Relaxed structures: Fm-3m NaF(100) on Immm CsS(011)

12 cells of NaF(100) on 4 of CsS(011), with [011] along [3-11]; the film is strained by +0.3% and −4.9% in the plane and +1.0% along its normal. The learned potential PET-MAD placed the film on the substrate, for up to three pairs of terminations. DFT then relaxed up to 6 Å on each side of the interface, with the rest of the substrate held and the rest of the film rigid, and the same atoms of each slab alone.

The interface (32 Cs, 96 F, 96 Na and 32 S atoms), relaxed in r2SCAN+rVV10:
256
Lattice="-7.6976 5.7597 0 -5.1318 -11.5195 0 0 0 51.84" pbc="T T F"
Cs -5.136 -8.969 6.65
Cs -7.702 -3.21 6.65
Cs -2.57 -3.21 6.65
Cs -5.136 2.55 6.65
S -10.271 -5.458 7.153
S -5.139 -5.458 7.153
S -7.705 0.301 7.153
S -2.573 0.301 7.153
S -10.27 -4.126 8.799
S -5.139 -4.126 8.799
S -7.704 1.634 8.799
S -2.573 1.634 8.799
Cs -7.705 -6.41 9.302
Cs -10.271 -0.65 9.302
Cs -5.139 -0.65 9.302
Cs -7.705 5.11 9.302
Cs -10.264 -4.29 12.297
Cs -5.132 -4.29 12.297
Cs -7.698 1.47 12.297
Cs -2.566 1.47 12.297
S -7.698 -6.574 12.816
S -10.264 -0.815 12.816
S -5.132 -0.814 12.816
S -7.698 4.945 12.816
S -5.132 -10.994 14.441
S -7.698 -5.234 14.441
S -2.566 -5.234 14.441
S -5.132 0.526 14.441
Cs -10.264 -7.518 14.96
Cs -5.132 -7.518 14.96
Cs -7.698 -1.759 14.96
Cs -2.566 -1.759 14.96
Cs -5.132 -11.144 17.952
Cs -7.698 -5.384 17.952
Cs -2.566 -5.384 17.952
Cs -5.132 0.376 17.952
S -10.264 -7.668 18.471
S -5.132 -7.668 18.471
S -7.698 -1.909 18.471
S -2.566 -1.909 18.471
S -10.264 -6.328 20.095
S -5.132 -6.328 20.095
S -7.698 -0.569 20.095
S -2.566 -0.569 20.095
Cs -7.698 -8.613 20.615
Cs -10.264 -2.853 20.615
Cs -5.132 -2.853 20.615
Cs -7.698 2.907 20.615
Cs -10.247 -6.528 23.608
Cs -5.107 -6.533 23.61
Cs -7.655 -0.781 23.632
Cs -2.534 -0.774 23.639
S -7.676 -8.811 24.101
S -10.265 -3.058 24.087
S -5.105 -3.031 24.11
S -7.653 2.733 24.112
S -7.698 -7.484 25.748
S -10.22 -1.758 25.755
S -5.057 -1.814 25.846
S -7.668 3.992 25.817
Cs -2.52 -4.073 26.12
Cs -7.664 -4.04 26.143
Cs -5.108 -9.754 26.184
Cs -5.109 1.735 26.159
Na -7.991 -7.95 28.743
Na -3.485 -7.488 28.799
Na -7.412 3.114 28.793
F -8.34 -5.765 28.934
F -3.824 -5.294 28.909
Na -6.724 -1.256 28.884
Na -2.263 -0.787 28.922
F -7.03 0.933 28.934
F -5.124 3.274 28.945
F -5.729 -7.757 29.006
Na -10.593 -6.085 28.953
Na -6.069 -5.609 29.032
F -10.96 -3.92 29.003
F -6.492 -3.45 29
Na -4.256 -3.122 28.965
F -1.973 -2.965 28.962
F -2.572 1.388 28.985
F -7.721 5.278 29.005
F -8.955 -1.48 29.088
F -4.503 -0.968 29.082
Na -9.26 0.652 29.141
Na -8.745 -3.625 29.166
Na -4.794 1.15 29.235
Na -5.492 -9.885 29.262
F -8.02 -7.97 31.275
Na -5.776 -7.719 31.324
F -3.531 -7.485 31.294
F -10.588 -6.039 31.293
Na -8.341 -5.823 31.294
F -6.096 -5.562 31.313
Na -3.851 -5.332 31.293
Na -10.921 -3.881 31.348
Na -6.428 -3.399 31.323
F -4.183 -3.176 31.304
Na -1.934 -2.913 31.294
F -6.741 -1.239 31.31
F -2.251 -0.757 31.304
Na -7.063 0.917 31.32
Na -2.579 1.399 31.349
F -7.382 3.066 31.269
Na -5.137 3.327 31.294
Na -7.702 5.213 31.321
F -5.465 -9.892 31.428
F -8.676 -3.658 31.381
Na -8.985 -1.486 31.359
Na -4.495 -1.017 31.353
F -9.305 0.682 31.363
F -4.82 1.159 31.412
Na -8.026 -7.966 33.623
F -5.781 -7.722 33.639
Na -3.536 -7.484 33.63
Na -10.588 -6.043 33.629
F -8.343 -5.81 33.629
Na -6.1 -5.562 33.633
F -3.857 -5.327 33.63
F -10.91 -3.884 33.65
F -6.418 -3.402 33.638
Na -4.173 -3.17 33.631
F -1.93 -2.92 33.627
F -8.987 -1.485 33.65
Na -6.741 -1.243 33.636
F -4.493 -1.009 33.647
Na -2.248 -0.763 33.634
Na -9.311 0.679 33.649
F -7.066 0.914 33.643
Na -7.382 3.071 33.62
F -5.139 3.321 33.628
F -7.699 5.228 33.637
Na -5.46 -9.887 33.674
Na -8.664 -3.65 33.657
Na -4.822 1.157 33.668
F -2.575 1.395 33.653
F -5.458 -9.884 35.95
F -8.024 -7.964 35.95
Na -5.778 -7.724 35.95
F -3.533 -7.484 35.95
F -10.589 -6.044 35.95
Na -8.344 -5.804 35.95
F -6.099 -5.564 35.95
Na -3.854 -5.324 35.95
Na -10.91 -3.884 35.95
F -8.665 -3.645 35.95
Na -6.42 -3.405 35.95
F -4.175 -3.165 35.95
Na -1.93 -2.925 35.95
Na -8.986 -1.485 35.95
F -6.741 -1.245 35.95
Na -4.495 -1.005 35.95
F -2.25 -0.765 35.95
F -9.306 0.675 35.95
Na -7.061 0.915 35.95
F -4.816 1.155 35.95
Na -2.571 1.395 35.95
F -7.382 3.075 35.95
Na -5.137 3.315 35.95
Na -7.703 5.235 35.95
Na -5.458 -9.884 38.246
Na -8.024 -7.964 38.246
F -5.778 -7.724 38.246
Na -3.533 -7.484 38.246
Na -10.589 -6.044 38.246
F -8.344 -5.804 38.246
Na -6.099 -5.564 38.246
F -3.854 -5.324 38.246
F -10.91 -3.884 38.246
Na -8.665 -3.645 38.246
F -6.42 -3.405 38.246
Na -4.175 -3.165 38.246
F -1.93 -2.925 38.246
F -8.986 -1.485 38.246
Na -6.741 -1.245 38.246
F -4.495 -1.005 38.246
Na -2.25 -0.765 38.246
Na -9.306 0.675 38.246
F -7.061 0.915 38.246
Na -4.816 1.155 38.246
F -2.571 1.395 38.246
Na -7.382 3.075 38.246
F -5.137 3.315 38.246
F -7.703 5.235 38.246
F -5.458 -9.884 40.541
F -8.024 -7.964 40.541
Na -5.778 -7.724 40.541
F -3.533 -7.484 40.541
F -10.589 -6.044 40.541
Na -8.344 -5.804 40.541
F -6.099 -5.564 40.541
Na -3.854 -5.324 40.541
Na -10.91 -3.884 40.541
F -8.665 -3.645 40.541
Na -6.42 -3.405 40.541
F -4.175 -3.165 40.541
Na -1.93 -2.925 40.541
Na -8.986 -1.485 40.541
F -6.741 -1.245 40.541
Na -4.495 -1.005 40.541
F -2.25 -0.765 40.541
F -9.306 0.675 40.541
Na -7.061 0.915 40.541
F -4.816 1.155 40.541
Na -2.571 1.395 40.541
F -7.382 3.075 40.541
Na -5.137 3.315 40.541
Na -7.703 5.235 40.541
F -5.772 -7.72 42.846
F -8.337 -5.8 42.846
F -3.847 -5.32 42.846
F -10.903 -3.88 42.846
F -6.413 -3.4 42.846
F -1.923 -2.92 42.846
F -8.979 -1.48 42.846
F -4.489 -1 42.846
F -7.054 0.92 42.846
F -2.564 1.4 42.846
F -5.13 3.32 42.846
F -7.696 5.239 42.846
Na -5.451 -9.881 42.854
Na -8.017 -7.961 42.854
Na -3.527 -7.481 42.854
Na -10.583 -6.041 42.854
Na -6.093 -5.561 42.854
Na -8.659 -3.641 42.854
Na -4.168 -3.161 42.854
Na -6.734 -1.241 42.854
Na -2.244 -0.761 42.854
Na -9.3 0.679 42.854
Na -4.81 1.159 42.854
Na -7.376 3.079 42.854
Na -5.778 -7.727 45.144
Na -8.344 -5.807 45.144
Na -3.854 -5.327 45.144
Na -10.91 -3.887 45.144
Na -6.42 -3.407 45.144
Na -1.93 -2.927 45.144
Na -8.986 -1.487 45.144
Na -4.495 -1.007 45.144
Na -7.061 0.913 45.144
Na -2.571 1.393 45.144
Na -5.137 3.313 45.144
Na -7.703 5.233 45.144
F -5.457 -9.886 45.184
F -8.023 -7.966 45.184
F -3.533 -7.486 45.184
F -10.589 -6.046 45.184
F -6.099 -5.566 45.184
F -8.664 -3.646 45.184
F -4.174 -3.166 45.184
F -6.74 -1.246 45.184
F -2.25 -0.766 45.184
F -9.306 0.674 45.184
F -4.816 1.154 45.184
F -7.381 3.074 45.184

The strained slab of Fm-3m NaF(100) alone (96 F and 96 Na atoms), relaxed in r2SCAN+rVV10:
192
Lattice="-7.6976 5.7597 0 -5.1318 -11.5195 0 0 0 30.24" pbc="T T F"
F -5.777 -7.728 7.044
F -8.342 -5.808 7.042
F -3.852 -5.328 7.044
F -10.908 -3.888 7.043
F -6.418 -3.408 7.044
F -1.928 -2.929 7.044
F -8.984 -1.488 7.044
F -4.493 -1.008 7.044
F -7.059 0.912 7.044
F -2.569 1.391 7.043
F -5.135 3.312 7.042
F -7.701 5.231 7.043
Na -5.456 -9.888 7.061
Na -8.022 -7.969 7.058
Na -3.531 -7.488 7.06
Na -10.588 -6.048 7.059
Na -6.097 -5.568 7.06
Na -8.663 -3.648 7.059
Na -4.173 -3.168 7.061
Na -6.738 -1.248 7.06
Na -2.248 -0.769 7.059
Na -9.305 0.671 7.062
Na -4.815 1.152 7.061
Na -7.381 3.071 7.058
F -5.455 -9.887 9.364
F -8.022 -7.967 9.363
Na -5.777 -7.727 9.361
F -3.531 -7.487 9.364
F -10.587 -6.047 9.363
Na -8.341 -5.807 9.356
F -6.097 -5.567 9.365
Na -3.853 -5.327 9.359
Na -10.907 -3.887 9.359
F -8.662 -3.647 9.364
Na -6.418 -3.407 9.361
F -4.173 -3.167 9.364
Na -1.928 -2.927 9.36
Na -8.983 -1.487 9.361
F -6.739 -1.247 9.365
Na -4.494 -1.007 9.36
F -2.248 -0.767 9.364
F -9.305 0.673 9.364
Na -7.06 0.913 9.361
F -4.814 1.153 9.364
Na -2.569 1.392 9.36
F -7.38 3.073 9.364
Na -5.135 3.312 9.358
Na -7.7 5.233 9.36
Na -5.455 -9.885 11.672
Na -8.023 -7.965 11.672
F -5.777 -7.725 11.673
Na -3.531 -7.485 11.673
Na -10.587 -6.045 11.672
F -8.342 -5.805 11.672
Na -6.098 -5.565 11.674
F -3.852 -5.325 11.673
F -10.908 -3.885 11.672
Na -8.663 -3.646 11.673
F -6.418 -3.405 11.673
Na -4.173 -3.166 11.673
F -1.927 -2.925 11.672
F -8.983 -1.486 11.673
Na -6.738 -1.245 11.673
F -4.493 -1.005 11.672
Na -2.248 -0.765 11.672
Na -9.305 0.674 11.673
F -7.059 0.915 11.672
Na -4.813 1.155 11.673
F -2.568 1.394 11.672
Na -7.38 3.074 11.672
F -5.135 3.314 11.672
F -7.7 5.234 11.672
F -5.455 -9.884 13.981
F -8.021 -7.964 13.981
Na -5.776 -7.724 13.981
F -3.531 -7.484 13.981
F -10.587 -6.044 13.981
Na -8.342 -5.804 13.981
F -6.097 -5.564 13.981
Na -3.851 -5.324 13.981
Na -10.908 -3.884 13.981
F -8.662 -3.644 13.981
Na -6.417 -3.404 13.981
F -4.172 -3.164 13.981
Na -1.927 -2.924 13.981
Na -8.983 -1.484 13.981
F -6.738 -1.244 13.981
Na -4.493 -1.004 13.981
F -2.248 -0.764 13.981
F -9.304 0.675 13.981
Na -7.059 0.915 13.981
F -4.814 1.156 13.981
Na -2.568 1.396 13.981
F -7.379 3.075 13.981
Na -5.134 3.315 13.981
Na -7.7 5.235 13.981
Na -5.455 -9.884 16.276
Na -8.021 -7.964 16.276
F -5.776 -7.724 16.276
Na -3.531 -7.484 16.276
Na -10.587 -6.044 16.276
F -8.342 -5.804 16.276
Na -6.097 -5.564 16.276
F -3.851 -5.324 16.276
F -10.908 -3.884 16.276
Na -8.662 -3.644 16.276
F -6.417 -3.404 16.276
Na -4.172 -3.164 16.276
F -1.927 -2.924 16.276
F -8.983 -1.484 16.276
Na -6.738 -1.244 16.276
F -4.493 -1.004 16.276
Na -2.248 -0.764 16.276
Na -9.304 0.675 16.276
F -7.059 0.915 16.276
Na -4.814 1.156 16.276
F -2.568 1.396 16.276
Na -7.379 3.075 16.276
F -5.134 3.315 16.276
F -7.7 5.235 16.276
F -5.455 -9.884 18.572
F -8.021 -7.964 18.572
Na -5.776 -7.724 18.572
F -3.531 -7.484 18.572
F -10.587 -6.044 18.572
Na -8.342 -5.804 18.572
F -6.097 -5.564 18.572
Na -3.851 -5.324 18.572
Na -10.908 -3.884 18.572
F -8.662 -3.644 18.572
Na -6.417 -3.404 18.572
F -4.172 -3.164 18.572
Na -1.927 -2.924 18.572
Na -8.983 -1.484 18.572
F -6.738 -1.244 18.572
Na -4.493 -1.004 18.572
F -2.248 -0.764 18.572
F -9.304 0.675 18.572
Na -7.059 0.915 18.572
F -4.814 1.156 18.572
Na -2.568 1.396 18.572
F -7.379 3.075 18.572
Na -5.134 3.315 18.572
Na -7.7 5.235 18.572
Na -5.449 -9.881 20.884
Na -8.015 -7.961 20.884
F -5.769 -7.72 20.876
Na -3.524 -7.481 20.884
Na -10.581 -6.041 20.884
F -8.335 -5.8 20.876
Na -6.09 -5.561 20.884
F -3.845 -5.32 20.876
F -10.901 -3.88 20.876
Na -8.656 -3.641 20.884
F -6.41 -3.4 20.876
Na -4.166 -3.161 20.884
F -1.92 -2.92 20.876
F -8.976 -1.48 20.876
Na -6.732 -1.241 20.884
F -4.486 -1 20.876
Na -2.241 -0.761 20.884
Na -9.298 0.679 20.884
F -7.052 0.92 20.876
Na -4.807 1.159 20.884
F -2.562 1.4 20.876
Na -7.373 3.079 20.884
F -5.128 3.32 20.876
F -7.693 5.24 20.876
F -5.455 -9.885 23.215
F -8.02 -7.966 23.215
Na -5.776 -7.726 23.175
F -3.53 -7.486 23.215
F -10.586 -6.046 23.215
Na -8.342 -5.807 23.175
F -6.096 -5.566 23.215
Na -3.851 -5.327 23.175
Na -10.908 -3.887 23.175
F -8.662 -3.646 23.215
Na -6.417 -3.407 23.175
F -4.171 -3.166 23.215
Na -1.927 -2.927 23.175
Na -8.983 -1.487 23.175
F -6.737 -1.246 23.215
Na -4.493 -1.007 23.175
F -2.247 -0.766 23.215
F -9.303 0.674 23.215
Na -7.059 0.913 23.175
F -4.813 1.154 23.215
Na -2.568 1.393 23.175
F -7.379 3.074 23.215
Na -5.134 3.313 23.175
Na -7.7 5.233 23.175
